Cs4La4Bi4SeS (Cmmm)

Cs4La4Bi4SeS was modelled from Cs2Lu2Bi2S (I4/mmm; itself a constructed crystal) by replacing Lu by La, then replacing 50% of the S by Se in an ordered pattern.

The geometry is from r2SCAN (VASP, 450 eV cutoff) under symmetry constraints. Single-point runs followed with the hybrid HSE06 (VASP). Values from PBEsol (VASP) and the machine-learned potential PET-OMat-S follow a separate relaxation.

Computing times, on virtual CPUs of a shared Intel Xeon server
Method | k-points | One run
r2SCAN (VASP) | 4×4×4 | 3.5 min on 16 CPUs
PBEsol (VASP) | 4×4×4 | 4.1 min on 16 CPUs
HSE06 (VASP) | 4×4×4 | 42 min on 16 CPUs
HSEsol (VASP) | 4×4×4 | 66 min on 16 CPUs
PET-OMat-S | n/a | under 1 s on 1 CPU
One run is the wall time to compute the 14-atom cell from scratch, at fixed geometry with those k-points, plus any analysis of its bands, orbitals and charges, which differs between methods. HSE06 (VASP) takes its exact exchange from every second k-point along each axis. HSEsol (VASP) takes its exact exchange from every second k-point along each axis.

The formation energy's elemental references include the S8 molecule. HSE06 tends to make a metal's bands too wide and its moments too large, so a GGA is often nearer to measurement. The density of states is a broadened average over interpolated bands, and can be 20% or more from the value at the Fermi level itself. The k-mesh alone can make changes of about 3% in the density of states, so its trend here is hardly resolved.

Property | r2SCAN | HSE06 | PBEsol | PET-OMat-S
Formation energy (eV/atom) | −1.254 | n/a | −1.030 | −1.022
Volume per atom (Å³) | 45.27 | n/a | 43.25 | 45.74
Density of states within 0.4 eV of E_F (states/eV per atom) | 0.40 | 0.32 | 0.43 | n/a

It has no band gap in r2SCAN, and the states at the Fermi level are mainly Bi p. It has none in HSE06 or HSEsol either. r2SCAN in the program GPAW has no result, as it didn't converge within the allowed steps. OFR2 in the program VASP has no result, as it failed a test of convergence.

At 0 K, PET-OMat-S finds a vibration that is very soft or unstable.

data_Cs4La4Bi4SeS
_symmetry_space_group_name_H-M 'Cmmm'
_symmetry_Int_Tables_number 65
_cell_length_a 8.042
_cell_length_b 19.598
_cell_length_c 8.042
_cell_angle_alpha 90
_cell_angle_beta 90
_cell_angle_gamma 90
loop_
_atom_site_label
_atom_site_fract_x
_atom_site_fract_y
_atom_site_fract_z
Se1 0 0 0
S1 0 0.5 0.5
Cs1 0 0.1858 0
Cs2 0 0.3154 0.5
La1 0.2533 0 0.2537
Bi1 0 0.3947 0
Bi2 0 0.1057 0.5